Relaxed structures from a DFT study of B on Ga's site at the extrinsic stacking fault on (111) in GaAs (F-43m)

They can include metastable forms, forms that only their symmetry keeps from distorting, and reference structures, such as a clean host or a free molecule. Many lattices were held, and may come from another functional. Learned potentials proposed many of the starting structures, and made any amorphous part.

A periodic cell with the fault and a point defect at one site (84 As, 1 B and 83 Ga atoms), relaxed in r2SCAN:
168
Lattice="12.0318 -6.9465 0 0 13.8931 0 0 0 22.9622" pbc="T T T"
As 6.018 -3.467 2.45
As 0 -0.001 2.443
As 4.011 -0.005 2.431
As 8.022 -0.001 2.443
As 2.002 3.475 2.431
As 6.021 3.475 2.432
As 0.007 6.943 2.45
As 4.011 6.947 2.443
As 10.033 -3.479 2.45
As 10.021 3.468 2.45
As 8.015 6.943 2.45
As 2.005 10.427 2.45
Ga 4.012 2.315 3.22
Ga 8.022 -4.631 3.268
Ga 10.029 -1.159 3.262
Ga 2.007 -1.146 3.277
Ga 6.016 -1.147 3.276
Ga 0.012 2.309 3.277
Ga 8.011 2.309 3.277
Ga 2.016 5.782 3.276
Ga 6.006 5.782 3.276
Ga 10.025 5.787 3.262
Ga 0.001 9.262 3.268
Ga 4.012 9.264 3.262
As 8.022 -4.631 5.726
As 10.026 -1.158 5.717
As 2.011 -1.134 5.742
As 6.012 -1.134 5.742
As 0.024 2.307 5.742
As 4.011 2.315 5.668
As 7.998 2.307 5.742
As 2.025 5.772 5.741
As 5.998 5.773 5.742
As 10.028 5.789 5.717
As 0.001 9.262 5.726
As 4.011 9.26 5.717
Ga 10.037 -5.788 6.543
Ga 4.011 -2.316 6.54
Ga 8.016 -2.309 6.544
Ga 10.018 1.159 6.544
Ga 0.001 4.631 6.54
Ga 8.022 4.631 6.54
Ga 2.009 8.095 6.544
Ga 6.014 8.096 6.544
Ga 0.007 11.584 6.544
Ga 2.057 1.187 6.598
Ga 5.966 1.186 6.598
Ga 4.011 4.573 6.598
As 10.075 -5.774 9.011
As 7.984 -2.283 9.012
As 12.021 -2.31 9.008
As 9.979 1.173 9.012
As 8.032 4.637 9.008
As 2.016 8.054 9.012
As 6.006 8.054 9.012
As 0.038 11.61 9.011
As 4.011 11.565 9.008
As 2.239 1.292 9.098
As 5.783 1.292 9.098
As 4.011 4.361 9.098
Ga 8.021 -4.632 9.82
Ga 10.012 -1.151 9.824
Ga 2.056 -1.095 9.827
Ga 5.965 -1.095 9.827
Ga 0.081 2.327 9.827
B 4.01 2.314 9.827
Ga 7.94 2.327 9.827
Ga 2.035 5.711 9.827
Ga 5.986 5.712 9.827
Ga 10.041 5.796 9.824
Ga 4.01 9.245 9.824
Ga 0 9.261 9.82
As 4.012 2.315 11.996
As 8.022 -4.632 12.273
As 2.007 -1.159 12.274
As 6.016 -1.159 12.274
As 10.024 -1.157 12.275
As 0.001 2.316 12.274
As 8.022 2.316 12.274
As 2.005 5.788 12.274
As 6.017 5.788 12.274
As 10.031 5.79 12.275
As 0.001 9.261 12.274
As 4.011 9.258 12.275
Ga 4.011 0.04 13.023
Ga 2.041 3.452 13.023
Ga 5.981 3.452 13.023
Ga 10.026 -3.471 13.097
Ga 0.003 0.001 13.097
Ga 8.019 0.001 13.097
Ga 12.029 -0.002 13.097
Ga 10.027 3.475 13.097
Ga 4.011 6.942 13.096
Ga 8.024 6.945 13.097
Ga 2.008 10.417 13.097
Ga 6.014 10.417 13.097
As 4.011 0.024 15.515
As 2.028 3.46 15.515
As 5.995 3.46 15.515
As 6.016 -3.472 15.567
As 10.03 -3.475 15.567
As 8.023 -0.002 15.564
As 10.025 3.471 15.566
As 0.003 6.944 15.567
As 4.011 6.947 15.564
As 8.02 6.944 15.566
As 2.006 10.422 15.567
As -0.001 13.892 15.565
Ga 8.022 -4.632 16.39
Ga 10.028 -1.159 16.389
Ga 2.017 -1.147 16.368
Ga 6.006 -1.148 16.368
Ga 0.016 2.319 16.368
Ga 4.012 2.315 16.388
Ga 8.007 2.318 16.368
Ga 2.011 5.774 16.368
Ga 6.013 5.774 16.368
Ga 10.027 5.788 16.389
Ga 0.001 9.262 16.39
Ga 4.011 9.262 16.389
As 8.022 -4.632 18.846
As 2.011 -1.156 18.832
As 6.011 -1.156 18.832
As 10.025 -1.158 18.845
As 0.006 2.318 18.832
As 4.011 2.315 18.843
As 8.017 2.318 18.831
As 2.005 5.782 18.832
As 6.017 5.782 18.831
As 10.029 5.789 18.845
As 0 9.262 18.846
As 4.011 9.259 18.845
Ga 10.032 -5.787 19.662
Ga 4.011 -2.317 19.661
Ga 8.017 -2.314 19.662
Ga 2.006 1.157 19.66
Ga 6.017 1.157 19.66
Ga 10.023 1.16 19.661
Ga 0 4.63 19.661
Ga 4.011 4.631 19.66
Ga 8.022 4.63 19.661
Ga 2.006 8.099 19.661
Ga 6.017 8.098 19.661
Ga 0.005 11.579 19.662
As 10.027 -5.79 22.124
As 8.022 -2.316 22.124
As 12.03 -2.315 22.12
As 2.005 1.157 22.119
As 6.017 1.157 22.119
As 10.027 1.157 22.124
As 4.011 4.631 22.119
As 8.024 4.632 22.12
As 2.006 8.104 22.124
As 6.016 8.103 22.124
As 0 11.577 22.124
As 4.011 11.574 22.12
Ga 6.017 -3.472 22.949
Ga 10.029 -3.475 22.95
Ga 0.002 0 22.946
Ga 4.011 -0.004 22.936
Ga 8.021 0 22.945
Ga 2.003 3.474 22.936
Ga 6.02 3.474 22.937
Ga 10.026 3.471 22.95
Ga 0.003 6.946 22.949
Ga 4.011 6.945 22.945
Ga 8.02 6.945 22.95
Ga 2.006 10.422 22.95

A periodic cell with the fault and a point defect at one site (84 As, 1 B and 83 Ga atoms), relaxed in r2SCAN:
168
Lattice="12.0318 -6.9465 0 0 13.8931 0 0 0 22.9622" pbc="T T T"
As 6.011 -3.471 2.432
As 10.027 -3.475 2.432
As 0.001 -0.001 2.433
As 4.011 0 2.432
As 2.006 3.472 2.432
As 6.022 3.475 2.432
As 10.028 3.472 2.431
As 0.001 6.939 2.432
As 8.022 6.946 2.431
As 2.005 10.419 2.432
As 8.022 -0.001 2.452
As 4.011 6.946 2.452
Ga 8.019 -4.63 3.252
Ga 2.007 -1.159 3.252
Ga 6.011 -1.159 3.265
Ga 10.031 -1.163 3.265
Ga 0.001 2.315 3.252
Ga 4.014 2.316 3.252
Ga 8.024 2.32 3.264
Ga 2.003 5.784 3.265
Ga 6.022 5.787 3.264
Ga 10.027 5.788 3.251
Ga 0.001 9.258 3.252
Ga 4.009 9.267 3.265
As 12.03 -4.636 5.71
As 6.004 -1.16 5.726
As 10.031 -1.168 5.726
As 4.012 2.316 5.711
As 8.024 2.323 5.725
As 12.03 2.311 5.711
As 1.998 5.779 5.726
As 6.025 5.787 5.725
As 10.028 5.789 5.708
As 4.004 9.27 5.726
As 8.017 9.262 5.711
As 2.001 12.736 5.71
Ga 8.015 -2.316 6.542
Ga 2.004 1.157 6.534
Ga 6.018 1.16 6.541
Ga 10.026 1.151 6.541
Ga 4.014 4.631 6.541
Ga 12.03 4.63 6.533
Ga 2.003 8.098 6.541
Ga 6.011 8.107 6.541
Ga 10.026 8.103 6.533
Ga -0.001 4.61 6.57
Ga 8.037 4.64 6.568
Ga 3.992 11.587 6.57
As 8.009 -2.314 9.012
As 10.026 1.146 9.012
As 2.005 1.157 9.005
As 6.021 1.162 9.012
As 4.017 4.633 9.011
As 12.029 4.627 9.004
As 2 8.093 9.012
As 6.005 8.109 9.012
As 10.022 8.104 9.004
As 12.029 -2.36 9.054
As 8.055 4.65 9.052
As 3.971 11.597 9.054
Ga 6.001 -1.155 9.837
Ga 10.025 -1.172 9.837
Ga 4.011 2.316 9.824
Ga 8.028 2.321 9.836
Ga 12.028 2.31 9.823
Ga 2.001 5.775 9.836
Ga 6.024 5.792 9.836
Ga 3.998 9.268 9.837
Ga 8.015 9.262 9.824
Ga 12.029 -4.691 9.888
Ga 10.073 5.816 9.885
Ga 1.952 12.763 9.888
As 10.032 -1.211 12.288
As 5.965 -1.14 12.288
As 4.022 2.322 12.274
As 8.061 2.346 12.287
As 12.03 2.3 12.273
As 1.996 5.736 12.288
As 6.063 5.808 12.287
As 3.968 9.293 12.288
As 8.008 9.268 12.274
As 12.029 -4.9 12.369
As 10.255 5.92 12.366
As 1.772 12.866 12.369
Ga 10.05 -3.555 13.107
Ga 3.926 0.017 13.105
Ga 8.019 -0.002 13.1
Ga 12.03 -0.02 13.1
Ga 1.978 3.391 13.105
Ga 6.031 3.482 13.099
Ga 10.082 3.534 13.106
Ga 4.009 6.945 13.1
B 12.028 6.943 13.084
Ga 8.102 6.964 13.106
Ga 5.998 10.427 13.101
Ga 1.946 10.48 13.106
As 0.001 0 15.281
As 10.024 -3.477 15.571
As 4.011 0.004 15.57
As 8.02 0 15.569
As 2.01 3.47 15.569
As 6.018 3.474 15.569
As 10.032 3.473 15.57
As -0.001 6.945 15.57
As 4.011 6.945 15.569
As 8.024 6.951 15.569
As 2.001 10.418 15.571
As 6.015 10.418 15.57
Ga 1.97 -1.137 16.312
Ga 0.002 2.273 16.312
Ga 10.065 5.81 16.312
Ga 8.021 -4.631 16.395
Ga 6.016 -1.159 16.388
Ga 10.026 -1.158 16.388
Ga 4.013 2.316 16.394
Ga 8.023 2.316 16.387
Ga 2.005 5.788 16.388
Ga 6.018 5.789 16.387
Ga 0 9.26 16.395
Ga 4.01 9.261 16.388
As 8.023 -4.631 18.85
As 6.015 -1.154 18.843
As 10.026 -1.162 18.843
As 1.984 -1.144 18.788
As 0.003 2.288 18.788
As 4.014 2.316 18.849
As 8.027 2.316 18.842
As 2.009 5.784 18.843
As 6.021 5.792 18.842
As 10.054 5.803 18.788
As 0.002 9.26 18.85
As 4.008 9.261 18.843
Ga 10.035 -5.792 19.649
Ga 3.994 -2.306 19.632
Ga 2.002 1.155 19.649
Ga 0.002 4.609 19.632
Ga 8.044 4.643 19.631
Ga 0.003 11.584 19.649
Ga 8.019 -2.315 19.666
Ga 6.021 1.161 19.666
Ga 10.03 1.154 19.666
Ga 4.017 4.632 19.666
Ga 2.006 8.1 19.666
Ga 6.016 8.107 19.666
As 10.032 -5.79 22.11
As 4.003 -2.31 22.098
As 8.021 -2.314 22.124
As 2.006 1.157 22.109
As 6.021 1.159 22.123
As 10.028 1.154 22.124
As 0.003 4.619 22.098
As 4.016 4.633 22.123
As 8.033 4.637 22.098
As 2.009 8.101 22.124
As 6.015 8.105 22.124
As 0.003 11.58 22.109
Ga 6.009 -3.468 22.933
Ga 10.03 -3.475 22.934
Ga 0.003 0 22.937
Ga 4.011 0.001 22.934
Ga 2.008 3.471 22.934
Ga 6.028 3.479 22.933
Ga 10.031 3.475 22.934
Ga 0.003 6.936 22.933
Ga 8.027 6.947 22.934
Ga 2.006 10.421 22.934
Ga 8.024 0 22.953
Ga 4.013 6.946 22.953

A periodic cell with the fault and a point defect at one site (84 As, 1 B and 83 Ga atoms), relaxed in r2SCAN:
168
Lattice="12.0318 -6.9465 0 0 13.8931 0 0 0 22.9622" pbc="T T T"
Ga 10.045 -3.484 0.013
Ga 5.998 3.463 0.014
Ga 2.006 10.441 0.015
As 6.024 -3.478 2.442
As 4.012 -0.001 2.437
As 8.029 -0.005 2.442
As 2.005 3.475 2.437
As 10.017 3.469 2.443
As 8.012 6.941 2.442
As 12.031 6.946 2.438
As 0 6.957 2.443
As 4.009 6.956 2.442
As 10.062 -3.494 2.484
As 5.979 3.453 2.485
As 2.005 10.461 2.486
Ga 8.032 -4.635 3.265
Ga 6.02 -1.16 3.25
Ga 10.035 -1.165 3.266
Ga 2.006 -1.1 3.319
Ga 0.05 2.287 3.318
Ga 3.96 2.287 3.318
Ga 8.01 2.312 3.266
Ga 2.005 5.793 3.251
Ga 6.006 5.781 3.266
Ga 10.023 5.788 3.252
Ga 0.002 9.274 3.266
Ga 4.009 9.274 3.266
As 8.07 -4.651 5.719
As 6.03 -1.166 5.704
As 10.068 -1.189 5.72
As 7.973 2.297 5.72
As 2.005 5.804 5.705
As 5.974 5.755 5.72
As 10.014 5.781 5.705
As 0.008 9.315 5.721
As 4.004 9.313 5.72
As 2.006 -0.89 5.803
As 0.232 2.182 5.801
As 3.78 2.181 5.801
Ga 10.109 -5.806 6.538
Ga 8.039 -2.325 6.532
Ga 3.987 -2.235 6.538
Ga 5.934 1.139 6.538
B 2.006 1.159 6.522
Ga 10.027 1.159 6.533
Ga 0.057 4.569 6.538
Ga 3.953 4.568 6.539
Ga 8.005 4.622 6.533
Ga 2.006 8.124 6.533
Ga 6.017 8.104 6.533
Ga 0.027 11.659 6.539
As 2.006 1.156 8.719
As 4.014 -2.314 9.002
As 8.022 -2.317 9.001
As 6.016 1.154 9.002
As 10.027 1.157 9.001
As 0.004 4.631 9.003
As 4.007 4.631 9.003
As 8.022 4.631 9.003
As 12.03 4.633 9.003
As 2.005 8.104 9.002
As 6.016 8.103 9.001
As 10.028 8.1 9.002
Ga 2.006 -1.117 9.748
Ga 0.037 2.293 9.747
Ga 3.975 2.293 9.747
Ga 8.022 -4.632 9.819
Ga 6.017 -1.159 9.825
Ga 10.027 -1.159 9.819
Ga 8.021 2.315 9.82
Ga 2.005 5.788 9.825
Ga 6.016 5.787 9.82
Ga 10.027 5.788 9.826
Ga 0 9.261 9.82
Ga 4.01 9.261 9.82
As 2.007 -1.132 12.222
As 0.025 2.301 12.221
As 3.989 2.301 12.222
As 6.017 -1.159 12.276
As 10.032 -1.159 12.272
As 8.021 2.312 12.272
As 2.007 5.788 12.277
As 6.014 5.789 12.272
As 10.028 5.788 12.277
As -0.001 9.264 12.273
As 4.014 9.265 12.272
As 8.024 9.258 12.272
Ga 6.02 -3.473 13.1
Ga 10.046 -3.485 13.067
Ga 0.006 0.002 13.088
Ga 4.007 0.002 13.087
Ga 8.023 -0.004 13.099
Ga 2.006 3.466 13.087
Ga 5.998 3.462 13.068
Ga 10.024 3.474 13.1
Ga 0.003 6.947 13.1
Ga 4.009 6.948 13.099
Ga 8.022 6.942 13.099
Ga 2.006 10.44 13.068
As 10.036 -3.479 15.547
As 6.009 3.468 15.547
As 2.006 10.429 15.548
As 6.019 -3.474 15.57
As 0.002 0 15.563
As 4.011 0 15.562
As 8.023 -0.003 15.57
As 2.007 3.472 15.562
As 10.026 3.473 15.571
As 0.002 6.947 15.571
As 4.011 6.948 15.57
As 8.022 6.944 15.57
Ga 8.029 -4.63 16.384
Ga 2.007 -1.156 16.388
Ga 6.017 -1.158 16.393
Ga 10.03 -1.165 16.385
Ga 0.003 2.314 16.387
Ga 4.011 2.314 16.387
Ga 8.016 2.316 16.384
Ga 2.007 5.788 16.393
Ga 6.015 5.782 16.384
Ga 10.029 5.788 16.394
Ga 0.006 9.266 16.385
Ga 4.008 9.267 16.385
As 8.025 -4.631 18.844
As 2.006 -1.159 18.846
As 10.028 -1.161 18.844
As 0 2.316 18.845
As 4.011 2.315 18.846
As 8.019 2.316 18.844
As 6.016 5.785 18.844
As 0.003 9.264 18.845
As 4.009 9.264 18.844
As 6.019 -1.159 18.854
As 2.006 5.791 18.855
As 10.025 5.787 18.855
Ga 10.028 -5.788 19.67
Ga 4.011 -2.316 19.671
Ga 8.028 -2.319 19.677
Ga 2.006 1.158 19.664
Ga 6.017 1.158 19.67
Ga 10.027 1.157 19.66
Ga 0 4.631 19.67
Ga 4.013 4.63 19.67
Ga 8.016 4.627 19.677
Ga 2.006 8.111 19.678
Ga 6.017 8.104 19.659
Ga 0.002 11.577 19.671
As 4.013 -2.316 22.13
As 8.036 -2.324 22.14
As 2.005 1.157 22.121
As 6.018 1.156 22.13
As 10.027 1.157 22.119
As 0.001 4.633 22.13
As 4.01 4.634 22.13
As 8.007 4.623 22.14
As 12.029 4.63 22.131
As 2.005 8.121 22.141
As 6.016 8.104 22.119
As 10.025 8.102 22.13
Ga 6.022 -3.475 22.947
Ga 0.001 0 22.944
Ga 4.011 0 22.942
Ga 8.026 -0.004 22.947
Ga 2.006 3.473 22.942
Ga 10.021 3.471 22.948
Ga 8.017 6.943 22.947
Ga 0.001 6.952 22.948
Ga 4.01 6.953 22.947

A periodic cell with the fault and a point defect at one site (84 As, 1 B and 83 Ga atoms), relaxed in r2SCAN:
168
Lattice="12.0318 -6.9465 0 0 13.8931 0 0 0 22.9622" pbc="T T T"
As 10.026 -3.472 2.434
As 0.011 0.004 2.412
As 4.012 0.001 2.423
As 8.013 0.004 2.411
As 12.03 0 2.435
As 2.01 3.47 2.423
As 6.015 3.47 2.422
As 10.031 3.474 2.434
As 4.012 6.934 2.411
As 8.026 6.947 2.434
As 2.008 10.415 2.434
As 6.017 10.415 2.435
Ga 2.009 -1.158 3.246
Ga 6.016 -1.158 3.246
Ga 10.019 -1.154 3.248
Ga 0.003 2.315 3.246
Ga 8.022 2.315 3.245
Ga 2.007 5.786 3.246
Ga 6.018 5.786 3.245
Ga 10.037 5.793 3.248
Ga 4.012 9.25 3.248
Ga 8.023 -4.632 3.26
Ga 4.013 2.314 3.25
Ga 0.002 9.261 3.26
As 8.022 -4.632 5.72
As 2.007 -1.159 5.705
As 6.016 -1.16 5.705
As 10.022 -1.155 5.711
As 0.001 2.315 5.705
As 4.012 2.315 5.708
As 8.023 2.315 5.704
As 2.005 5.788 5.705
As 6.018 5.788 5.704
As 10.033 5.791 5.711
As 0.001 9.261 5.719
As 4.012 9.255 5.711
Ga 10.032 -5.787 6.545
Ga 4.012 -2.317 6.533
Ga 8.018 -2.314 6.545
Ga 2.005 1.156 6.53
Ga 6.02 1.156 6.53
Ga 10.024 1.16 6.545
Ga 0 4.631 6.533
Ga 4.012 4.633 6.53
Ga 8.024 4.631 6.532
Ga 2.006 8.099 6.544
Ga 6.018 8.099 6.544
Ga 0.006 11.579 6.545
As 10.034 -5.783 9.02
As 8.013 -2.313 9.02
As 2.003 1.155 9
As 6.021 1.155 9
As 10.02 1.163 9.02
As -0.001 4.631 9.007
As 4.011 4.635 9
As 8.024 4.632 9.007
As 2.005 8.094 9.02
As 6.018 8.094 9.02
As 0.01 11.58 9.02
As 4.011 11.575 9.008
Ga 8.021 -4.632 9.838
Ga 2.017 -1.152 9.847
Ga 6.004 -1.152 9.846
Ga 10.024 -1.157 9.831
Ga 0.012 2.322 9.846
Ga 4.011 2.315 9.791
Ga 8.01 2.322 9.846
Ga 2.005 5.775 9.846
Ga 6.017 5.775 9.846
Ga 10.029 5.79 9.832
Ga 0.001 9.261 9.838
Ga 4.011 9.259 9.831
As 4.012 2.316 12.236
As 8.022 -4.631 12.294
As 10.028 -1.158 12.284
As 2.026 -1.141 12.309
As 5.998 -1.142 12.309
As 0.025 2.325 12.309
As 7.999 2.324 12.309
As 2.01 5.764 12.309
As 6.013 5.764 12.309
As 10.027 5.788 12.285
As 0.001 9.262 12.294
As 4.011 9.263 12.284
Ga 6.013 -3.466 13.111
Ga 10.036 -3.475 13.111
Ga 0.001 0 13.107
Ga 8.022 0 13.107
Ga 10.018 3.472 13.111
Ga 0.006 6.939 13.111
Ga 4.011 6.946 13.107
Ga 8.017 6.939 13.111
Ga 2.01 10.428 13.111
Ga 4.012 0.058 13.165
Ga 2.056 3.444 13.165
Ga 5.967 3.444 13.165
As 10.076 -3.489 15.579
As 6.007 -3.424 15.579
As 8.033 -0.006 15.576
As 9.981 3.457 15.579
As 0.039 6.912 15.579
As 7.986 6.913 15.579
As 12.023 6.94 15.576
As 4.012 6.959 15.576
As 2.018 10.469 15.579
As 4.013 0.269 15.664
As 2.24 3.338 15.664
As 5.785 3.339 15.664
Ga 8.023 -4.631 16.386
Ga 10.043 -1.166 16.394
Ga 2.038 -1.082 16.395
Ga 5.987 -1.082 16.395
Ga 0.083 2.304 16.395
B 4.013 2.317 16.389
Ga 7.943 2.304 16.395
Ga 2.058 5.724 16.395
Ga 5.967 5.725 16.395
Ga 10.015 5.781 16.394
Ga 0.003 9.262 16.386
Ga 4.013 9.278 16.394
As 4.013 2.315 18.559
As 8.023 -4.632 18.841
As 2.008 -1.158 18.845
As 6.017 -1.158 18.845
As 10.031 -1.16 18.848
As 0.003 2.316 18.845
As 8.022 2.315 18.845
As 2.007 5.786 18.844
As 6.018 5.787 18.844
As 10.026 5.786 18.847
As 0.002 9.261 18.841
As 4.012 9.264 18.848
Ga 2.044 1.178 19.585
Ga 5.981 1.178 19.585
Ga 4.013 4.588 19.585
Ga 10.028 -5.79 19.66
Ga 4.013 -2.314 19.666
Ga 8.024 -2.316 19.66
Ga 10.029 1.156 19.66
Ga 0.004 4.629 19.665
Ga 8.021 4.629 19.665
Ga 2.008 8.104 19.66
Ga 6.018 8.104 19.66
Ga 0.001 11.577 19.66
As 10.031 -5.786 22.116
As 4.013 -2.316 22.121
As 8.018 -2.317 22.116
As 2.031 1.17 22.063
As 5.994 1.17 22.062
As 10.026 1.16 22.116
As 0.002 4.63 22.121
As 4.013 4.602 22.062
As 8.023 4.63 22.121
As 2.005 8.099 22.116
As 6.02 8.099 22.116
As 0.006 11.577 22.116
Ga 10.027 -3.471 22.939
Ga 0.022 0.01 22.907
Ga 4.013 0.006 22.925
Ga 8.004 0.01 22.906
Ga 12.03 -0.001 22.94
Ga 2.014 3.469 22.925
Ga 6.012 3.468 22.925
Ga 10.031 3.476 22.938
Ga 4.012 6.923 22.906
Ga 8.027 6.945 22.938
Ga 2.009 10.415 22.939
Ga 6.016 10.415 22.94

A periodic cell with the fault and a point defect at one site (84 As, 1 B and 83 Ga atoms), relaxed in r2SCAN:
168
Lattice="12.0318 -6.9465 0 0 13.8931 0 0 0 22.9622" pbc="T T T"
As 10.028 -3.474 2.433
As 0.025 0.013 2.376
As 3.988 0.013 2.376
As 8.02 0.002 2.43
As 2.006 3.446 2.377
As 6.018 3.473 2.434
As 10.031 3.473 2.43
As 0 6.943 2.43
As 4.014 6.943 2.43
As 8.025 6.949 2.43
As 2.007 10.419 2.433
As 6.014 10.419 2.429
Ga 2.007 -1.152 3.237
Ga 5.998 -1.148 3.22
Ga 0.007 2.312 3.237
Ga 4.006 2.312 3.237
Ga 2.007 5.767 3.221
Ga 10.047 5.799 3.221
Ga 8.021 -4.629 3.252
Ga 10.025 -1.158 3.252
Ga 8.025 2.318 3.252
Ga 6.021 5.789 3.252
Ga 0.003 9.259 3.252
Ga 4.011 9.259 3.252
As 8.02 -4.631 5.709
As 2.006 -1.156 5.697
As 6.008 -1.153 5.687
As 10.026 -1.157 5.709
As 0.003 2.314 5.697
As 4.009 2.313 5.697
As 8.024 2.315 5.709
As 2.006 5.778 5.687
As 6.018 5.79 5.709
As 10.037 5.793 5.687
As 0 9.259 5.709
As 4.012 9.26 5.709
Ga 10.03 -5.788 6.527
Ga 4.01 -2.314 6.527
Ga 8.016 -2.312 6.525
Ga 2.007 1.157 6.529
Ga 6.015 1.158 6.527
Ga 10.028 1.157 6.543
Ga 0.002 4.628 6.527
Ga 4.011 4.628 6.527
Ga 8.03 4.635 6.525
Ga 2.007 8.096 6.525
Ga 6.017 8.104 6.543
Ga 0.003 11.579 6.527
As 10.027 -5.79 9.001
As 4.012 -2.316 9.001
As 8.019 -2.315 9.001
As 2.006 1.157 9.001
As 6.017 1.157 9.001
As 10.027 1.157 9.018
As 0.001 4.63 9.001
As 4.011 4.63 9
As 8.025 4.632 9.001
As 2.006 8.101 9.001
As 6.017 8.103 9.018
As 0.001 11.577 9.001
Ga 8.026 -4.629 9.832
Ga 6.015 -1.158 9.827
Ga 10.027 -1.164 9.832
Ga 0 2.314 9.822
Ga 4.012 2.315 9.822
Ga 8.017 2.318 9.833
Ga 2.006 5.787 9.827
Ga 6.017 5.782 9.833
Ga 10.028 5.788 9.827
Ga 0.005 9.263 9.833
Ga 4.006 9.263 9.832
Ga 2.006 12.734 9.822
As 8.032 -4.63 12.292
As 2.006 -1.155 12.278
As 6.018 -1.159 12.283
As 10.031 -1.168 12.292
As 0.004 2.313 12.278
As 4.009 2.313 12.278
As 8.013 2.317 12.292
As 2.007 5.789 12.283
As 6.014 5.779 12.292
As 10.027 5.788 12.283
As 0.008 9.268 12.292
As 4.005 9.269 12.292
Ga 6.02 -3.476 13.109
Ga 10.044 -3.484 13.137
Ga 0.002 0 13.103
Ga 4.01 0 13.103
Ga 8.025 -0.003 13.109
Ga 2.006 3.471 13.103
Ga 6 3.463 13.137
Ga 10.024 3.471 13.109
Ga 0.001 6.949 13.108
Ga 4.011 6.949 13.109
Ga 8.019 6.943 13.109
Ga 2.006 10.438 13.137
As 6.026 -3.476 15.58
As 10.065 -3.496 15.621
As 4.013 -0.002 15.573
As 8.029 -0.007 15.58
As 2.006 3.474 15.574
As 5.98 3.451 15.621
As 10.019 3.47 15.58
As 8.016 6.939 15.58
As 0.003 6.954 15.579
As 4.009 6.954 15.58
As 2.006 10.461 15.621
As 0 13.891 15.574
Ga 8.033 -4.636 16.403
Ga 6.02 -1.16 16.395
Ga 10.037 -1.165 16.403
Ga 8.012 2.31 16.403
Ga 2.007 5.791 16.395
Ga 6.008 5.781 16.403
Ga 10.026 5.787 16.396
Ga 0.003 9.272 16.403
Ga 4.011 9.273 16.403
Ga 2.007 -1.1 16.457
Ga 0.052 2.286 16.457
Ga 3.961 2.285 16.457
As 6.026 -1.163 18.849
As 2.007 5.797 18.849
As 10.019 5.783 18.85
As 8.069 -4.649 18.856
As 10.066 -1.189 18.856
As 2.007 -0.894 18.941
As 0.232 2.182 18.942
As 3.782 2.181 18.942
As 7.977 2.297 18.856
As 5.979 5.757 18.856
As 0.009 9.31 18.856
As 4.005 9.31 18.856
Ga 10.109 -5.8 19.67
Ga 8.037 -2.324 19.663
Ga 3.982 -2.241 19.67
Ga 5.937 1.146 19.671
B 2.007 1.156 19.664
Ga 10.028 1.157 19.665
Ga 0.052 4.566 19.67
Ga 3.962 4.565 19.67
Ga 8.008 4.622 19.664
Ga 2.007 8.12 19.663
Ga 6.018 8.103 19.664
Ga 0.032 11.652 19.67
As 2.006 1.157 21.835
As 10.029 -5.789 22.12
As 4.012 -2.316 22.12
As 8.024 -2.317 22.12
As 6.016 1.157 22.12
As 10.027 1.157 22.119
As 0.001 4.63 22.12
As 4.012 4.63 22.12
As 8.02 4.629 22.12
As 2.007 8.106 22.12
As 6.017 8.103 22.119
As 0.001 11.577 22.12
Ga 6.019 -3.474 22.936
Ga 10.029 -3.475 22.939
Ga 0.038 0.02 22.861
Ga 3.975 0.02 22.861
Ga 8.023 -0.002 22.936
Ga 2.007 3.431 22.861
Ga 6.016 3.472 22.94
Ga 10.027 3.473 22.936
Ga 0.003 6.947 22.936
Ga 4.011 6.947 22.936
Ga 8.022 6.945 22.936
Ga 2.007 10.421 22.939
